Relaxed crystal structures

Li4TiF7 (Imm2), relaxed in r2SCAN+U:
{"group": "Imm2", "cell": {"a": 5.837, "b": 5.923, "c": 8.374}, "sites": [["Li", "4c", 0.2524, 0, 0], ["Li", "4d", 0, 0.2493, 0.2532], ["Ti", "2a", 0, 0, 0.6275], ["F", "2a", 0, 0, 0.3859], ["F", "2a", 0, 0, 0.8686], ["F", "2b", 0, 0.5, 0.3736], ["F", "8e", 0.2354, 0.2419, 0.627]]}

CsTiF4 (P4/mmm), relaxed in r2SCAN+U:
{"group": "P4/mmm", "cell": {"a": 4.041, "c": 6.528}, "sites": [["Cs", "1d", 0.5, 0.5, 0.5], ["Ti", "1a", 0, 0, 0], ["F", "2f", 0, 0.5, 0], ["F", "2g", 0, 0, 0.2909]]}

AgTiF6 (P-1), relaxed in r2SCAN+U:
{"group": "P-1", "cell": {"a": 5.722, "b": 5.797, "c": 5.51, "alpha": 54.74, "beta": 55.09, "gamma": 52.26}, "sites": [["Ag", "1a", 0, 0, 0], ["Ti", "1h", 0.5, 0.5, 0.5], ["F", "2i", 0.1433, 0.4386, 0.7059], ["F", "2i", 0.7286, 0.1365, 0.3983], ["F", "2i", 0.4077, 0.7447, 0.1184]]}

AgTiF6 (P21/c), relaxed in r2SCAN+U:
{"group": "P2_1/c", "cell": {"a": 8.378, "b": 4.862, "c": 5.612, "beta": 110.06}, "sites": [["Ag", "2a", 0, 0, 0], ["Ti", "2b", 0.5, 0, 0], ["F", "4e", 0.0974, 0.1705, 0.3582], ["F", "4e", 0.4271, 0.2282, 0.2288], ["F", "4e", 0.2984, 0.834, 0.8875]]}

AgTiF6 (C2), relaxed in r2SCAN+U:
{"group": "C2", "cell": {"a": 9.103, "b": 5.181, "c": 10.573, "beta": 107.4}, "sites": [["Ag", "4c", 0.8692, 0, 0.1219], ["Ti", "4c", 0.6234, 0.0108, 0.3784], ["F", "2a", 0, 0.1148, 0], ["F", "4c", 0.3251, 0.1464, 0.0183], ["F", "4c", 0.7481, 0.9064, 0.2848], ["F", "4c", 0.9595, 0.3278, 0.2854], ["F", "4c", 0.0669, 0.808, 0.2883], ["F", "2b", 0, 0.594, 0.5], ["F", "4c", 0.7912, 0.2199, 0.5004]]}

TiVF8 (P4/mmm), relaxed in r2SCAN+U:
{"group": "P4/mmm", "cell": {"a": 3.868, "c": 8.237}, "sites": [["V", "1a", 0, 0, 0], ["Ti", "1d", 0.5, 0.5, 0.5], ["F", "2f", 0, 0.5, 0], ["F", "2e", 0, 0.5, 0.5], ["F", "2g", 0, 0, 0.2104], ["F", "2h", 0.5, 0.5, 0.2842]]}

CuTiF6 (P-1), relaxed in r2SCAN+U:
{"group": "P-1", "cell": {"a": 5.394, "b": 5.494, "c": 5.295, "alpha": 57.35, "beta": 56.94, "gamma": 54.55}, "sites": [["Cu", "1a", 0, 0, 0], ["Ti", "1h", 0.5, 0.5, 0.5], ["F", "2i", 0.1481, 0.3986, 0.7256], ["F", "2i", 0.7439, 0.1436, 0.3623], ["F", "2i", 0.3676, 0.7523, 0.1367]]}

Cu2TiF8 (P-1), relaxed in r2SCAN+U:
{"group": "P-1", "cell": {"a": 5.412, "b": 5.272, "c": 7.124, "alpha": 102.08, "beta": 45.74, "gamma": 102.65}, "sites": [["Cu", "1a", 0, 0, 0], ["Cu", "1e", 0.5, 0.5, 0], ["Ti", "1b", 0, 0, 0.5], ["F", "2i", 0.2541, 0.3254, 0.9087], ["F", "2i", 0.445, 0.1411, 0.2208], ["F", "2i", 0.0996, 0.6677, 0.3118], ["F", "2i", 0.8582, 0.0741, 0.3413]]}

Ag2TiF8 (P-1), relaxed in r2SCAN+U:
{"group": "P-1", "cell": {"a": 6.833, "b": 3.969, "c": 8.787, "alpha": 76.47, "beta": 59.86, "gamma": 97.91}, "sites": [["Ag", "1a", 0, 0, 0], ["Ag", "1e", 0.5, -0.5, 0], ["Ti", "1b", 0, 0, 0.5], ["F", "1c", 0, 0.5, 0], ["F", "1g", 0, 0.5, 0.5], ["F", "2i", 0.3205, 0.0698, 0.9782], ["F", "2i", 0.32, 0.1952, 0.2969], ["F", "2i", 0.9111, 0.0569, 0.3356]]}

Cu2TiF8 (P-1), relaxed in r2SCAN+U:
{"group": "P-1", "cell": {"a": 6.337, "b": 3.826, "c": 8.046, "alpha": 79.9, "beta": 63.12, "gamma": 102.22}, "sites": [["Cu", "1a", 0, 0, 0], ["Cu", "1e", 0.5, 0.5, 0], ["Ti", "1b", 0, 0, 0.5], ["F", "1c", 0, 0.5, 0], ["F", "1g", 0, 0.5, 0.5], ["F", "2i", 0.3256, 0.0998, 0.9618], ["F", "2i", 0.3249, 0.222, 0.2761], ["F", "2i", 0.8684, -0.0053, 0.3418]]}

Ag3Ti2F14 (P-1), relaxed in r2SCAN+U:
{"group": "P-1", "cell": {"a": 7.754, "b": 7.632, "c": 8.333, "alpha": 56.66, "beta": 55.4, "gamma": 58.75}, "sites": [["Ag", "1a", 0, 0, 0], ["Ag", "1d", 0.5, 0, 0], ["Ag", "1c", 0, 0.5, 0], ["Ti", "1b", 0, 0, 0.5], ["Ti", "1h", 0.5, 0.5, 0.5], ["F", "2i", 0.2971, 0.9123, 0.9928], ["F", "2i", 0.9619, 0.3156, 0.9216], ["F", "2i", 0.1897, 0.1486, 0.2387], ["F", "2i", 0.8857, 0.9986, 0.3626], ["F", "2i", 0.2191, 0.718, 0.4821], ["F", "2i", 0.64, 0.592, 0.2023], ["F", "2i", 0.5671, 0.7032, 0.4824]]}

KTiF4 (Cmcm), relaxed in r2SCAN+U:
{"group": "Cmcm", "cell": {"a": 4.057, "b": 11.958, "c": 7.829}, "sites": [["K", "4c", 0, 0.2733, 0.25], ["Ti", "4a", 0, 0, 0], ["F", "4b", 0, 0.5, 0], ["F", "4c", 0, 0.0442, 0.25], ["F", "8f", 0, 0.1546, 0.9448]]}

Ag2TiF8 (P1), relaxed in r2SCAN+U:
{"group": "P1", "cell": {"a": 6.818, "b": 3.989, "c": 8.775, "alpha": 76.34, "beta": 59.98, "gamma": 97.94}, "sites": [["Ag", "1a", 0, 0, 0], ["Ag", "1a", 0.5008, 0.501, -0.0021], ["Ti", "1a", -0.0046, 0.0173, 0.4992], ["F", "1a", 0.9992, 0.498, 0.0036], ["F", "1a", -0.0062, 0.4892, 0.5007], ["F", "1a", 0.3226, 0.0724, 0.9755], ["F", "1a", 0.6807, 0.9301, 0.0193], ["F", "1a", 0.3164, 0.1978, 0.2956], ["F", "1a", 0.675, 0.8054, 0.7021], ["F", "1a", 0.9069, 0.0232, 0.3358], ["F", "1a", 0.0838, 0.9091, 0.6629]]}
